Relaxed point defects in Y2ScSi2 (Pnma)

Each is one defect in a periodic cell, named by the atoms that it adds and removes. Nearby atoms may have rearranged, and its site needn't be the most stable one. Unless it was free, the lattice is the bulk crystal's, which may come from another functional.

One interstitial N atom (NSc12Si24Y24, net moment 10.7 μB), relaxed in r2SCAN with the lattice free:
61
Lattice="7.5219 4.0814 -0.0294 -7.5248 8.1678 0.0268 -0.0594 -0.0034 15.6649" pbc="T T T"
Si 5.627 3.073 0.528
Si -1.91 3.141 0.623
Si -1.903 7.096 0.623
Sc 0.979 3.098 1.022
Sc -6.581 7.141 0.997
Sc 0.978 7.157 1.024
Y -3.73 5.121 1.609
Y 3.833 5.122 1.564
Y -3.693 9.196 1.58
Si 1.009 1.036 3.034
Si 1.015 5.117 3.065
Si 1.002 9.202 3.055
Y -1.165 11.251 3.448
Y -1.162 3.08 3.473
Y -1.163 7.157 3.473
Y 2.598 3.068 4.314
Y -4.918 7.172 4.322
Y 2.597 7.163 4.317
Si -2.745 5.117 4.74
Si 4.774 5.116 4.706
Si -2.742 9.208 4.729
Y 0.078 1.041 6.221
Y 0.086 5.109 6.221
Y 0.082 9.211 6.207
Sc -2.805 3.079 6.789
Sc 4.721 3.082 6.766
Sc -2.788 7.154 6.769
Si 1.895 3.077 7.231
Si -5.581 7.17 7.186
Si 1.882 7.157 7.213
Si -1.911 5.113 8.409
Si 5.59 5.139 8.38
Si -1.91 9.19 8.388
Sc -4.746 5.132 8.848
Sc 2.777 5.133 8.872
Sc -4.714 9.187 8.878
Y -0.097 11.254 9.305
Y -0.102 3.073 9.424
Y -0.113 7.154 9.412
Si 2.674 3.032 10.941
Si -4.707 7.191 10.935
Si 2.686 7.188 10.912
Y 5 4.91 11.313
Y -2.632 5.101 11.299
Y -2.495 9.404 11.326
N -0.79 11.251 11.396
Y 0.983 0.866 12.121
Y 1.01 9.355 12.107
Y 1.105 5.128 12.151
Si -1.073 3.033 12.563
Si -1.061 7.197 12.555
Si -1.183 11.241 13.142
Y -3.912 7.157 14.034
Y 3.586 7.169 13.992
Y 3.489 3.056 14.069
Sc -1.055 5.113 14.613
Sc -1.028 9.055 14.74
Sc -1.032 1.169 14.759
Si 1.804 9.189 15.024
Si 1.78 1.01 15.052
Si 1.771 5.142 15.053
